Relaxed surfaces of Fe (P63/mmc)

Miller indices refer to the conventional cell with roughly a = 2.4 Å, c = 3.8 Å. A slab's termination, or an adsorbate's site, needn't be the most stable one. Unless it was free, the lattice is the bulk crystal's, which may come from another functional.

A (0001) slab (Fe6, net moment 16.6 μB), relaxed in r2SCAN:
6
Lattice="2.5306 0 0 -1.2653 2.1916 0 0 0 25.1148" pbc="T T F"
Fe 1.265 0.731 7.13
Fe 0 1.461 9.276
Fe 1.265 0.731 11.462
Fe 0 1.461 13.653
Fe 1.265 0.731 15.839
Fe 0 1.461 17.985

A (0001) slab with O added as an adsorbate (Fe42O, net moment 117.8 μB), relaxed in r2SCAN with the first 21 atoms held:
43
Lattice="-1.2653 6.5748 0 -6.3266 2.1916 0 0 0 25.1148" pbc="T T F"
Fe -1.265 0.731 5.88
Fe -5.061 2.922 5.88
Fe -2.531 2.922 5.88
Fe -6.327 5.114 5.88
Fe -3.796 5.114 5.88
Fe -1.265 5.114 5.88
Fe -5.061 7.305 5.88
Fe -2.531 1.461 8.026
Fe -6.327 3.653 8.026
Fe -3.796 3.653 8.026
Fe -1.265 3.653 8.026
Fe -5.061 5.844 8.026
Fe -2.531 5.844 8.026
Fe -6.327 8.036 8.026
Fe -1.265 0.731 10.212
Fe -5.061 2.922 10.212
Fe -2.531 2.922 10.212
Fe -6.327 5.114 10.212
Fe -3.796 5.114 10.212
Fe -1.265 5.114 10.212
Fe -5.061 7.305 10.212
Fe -2.541 1.448 12.356
Fe -3.803 3.668 12.356
Fe -1.248 3.651 12.356
Fe -5.061 5.844 12.391
Fe -6.327 3.648 12.461
Fe -2.526 5.846 12.461
Fe -6.331 8.039 12.461
Fe -2.531 2.922 14.434
Fe -6.322 5.125 14.57
Fe -3.808 5.113 14.57
Fe -5.054 7.296 14.57
Fe -1.218 0.773 14.658
Fe -5.048 2.86 14.658
Fe -1.325 5.133 14.658
Fe -2.602 1.486 16.625
Fe -1.251 3.578 16.625
Fe -3.738 3.702 16.625
Fe -5.061 5.844 16.694
Fe -6.321 3.715 16.879
Fe -2.588 5.818 16.879
Fe -6.276 8 16.879
O 0 0 17.964

A (0001) slab (Fe42, net moment 118.1 μB), relaxed in r2SCAN with the first 21 atoms held:
42
Lattice="-1.2653 6.5748 0 -6.3266 2.1916 0 0 0 25.1148" pbc="T T F"
Fe -1.265 0.731 5.88
Fe -5.061 2.922 5.88
Fe -2.531 2.922 5.88
Fe -6.327 5.114 5.88
Fe -3.796 5.114 5.88
Fe -1.265 5.114 5.88
Fe -5.061 7.305 5.88
Fe -2.531 1.461 8.026
Fe -6.327 3.653 8.026
Fe -3.796 3.653 8.026
Fe -1.265 3.653 8.026
Fe -5.061 5.844 8.026
Fe -2.531 5.844 8.026
Fe -6.327 8.036 8.026
Fe -1.265 0.731 10.212
Fe -5.061 2.922 10.212
Fe -2.531 2.922 10.212
Fe -6.327 5.114 10.212
Fe -3.796 5.114 10.212
Fe -1.265 5.114 10.212
Fe -5.061 7.305 10.212
Fe -5.061 5.844 12.331
Fe -2.521 1.456 12.378
Fe -3.805 3.646 12.378
Fe -1.266 3.664 12.378
Fe -6.317 3.65 12.459
Fe -2.533 5.854 12.459
Fe -6.334 8.028 12.459
Fe -2.531 2.922 14.483
Fe -6.332 5.118 14.515
Fe -3.797 5.107 14.515
Fe -5.055 7.308 14.515
Fe -1.257 0.741 14.709
Fe -5.057 2.909 14.709
Fe -1.279 5.116 14.709
Fe -5.061 5.844 16.572
Fe -2.59 1.481 16.671
Fe -1.252 3.591 16.671
Fe -3.749 3.695 16.671
Fe -6.326 3.655 16.878
Fe -2.533 5.844 16.878
Fe -6.325 8.034 16.878
